Crystal record: NaSr2SiI (P4mm)

The formula and the starting structure were drawn at random, so another structure may well be more stable.

Structure relaxed by PBEsol in the program GPAW. Also run on that structure: the hybrid HSE06 (VASP). Relaxed separately: the machine-learned potential PET-MAD-S 1.6 and r2SCAN (GPAW).

Computing times, on virtual CPUs of a shared Intel Xeon server
Method | k-points | One run
PBEsol (GPAW) | 5×5×5 | 40 s on 2 CPUs
r2SCAN (GPAW) | 5×5×5 | 63 s on 2 CPUs
HSE06 (VASP) | 3×3×3 | not given
PET-MAD-S 1.6 | n/a | under 1 s on 1 CPU
One run is the wall time to compute the 5-atom cell from scratch, at fixed geometry with those k-points, plus any analysis of its bands, orbitals and charges, which differs between methods.

Spin-orbit coupling is left out of the properties listed below, though the crystal holds I. The formation energy's elemental references include the I2 molecule.

The crystal is tetragonal (P4mm). Its primitive cell in extended XYZ format, in Å:
5
Lattice="6.0786 0 0 0 0 -6.0786 0 5.6829 0" pbc="T T T"
Na 3.039 1.291 -3.039
Si 3.039 4.067 -3.039
Sr 0 4.423 -3.039
Sr 3.039 4.423 0
I 0 0.305 0

Sr has 2 I at 3.42 and 2 Si at 3.06 Å.

Property | PBEsol | HSE06 | PET-MAD-S 1.6 | r2SCAN
Band gap (eV) | 0.00 | 0.28 | n/a | 0.13
Formation energy (eV/atom) | −0.589 | n/a | −0.720 | n/a
Volume per atom (Å³) | 42.00 | n/a | 42.10 | 43.47
Bulk modulus (GPa) | 14 | n/a | 17 | n/a
Shear modulus (GPa) | 7 | n/a | 10 | n/a
Highest TO phonon at Γ (cm⁻¹) | 278 | n/a | 279 | 276

It has no band gap in PBEsol.

At 0 K, PBEsol finds no imaginary vibration at the zone centre.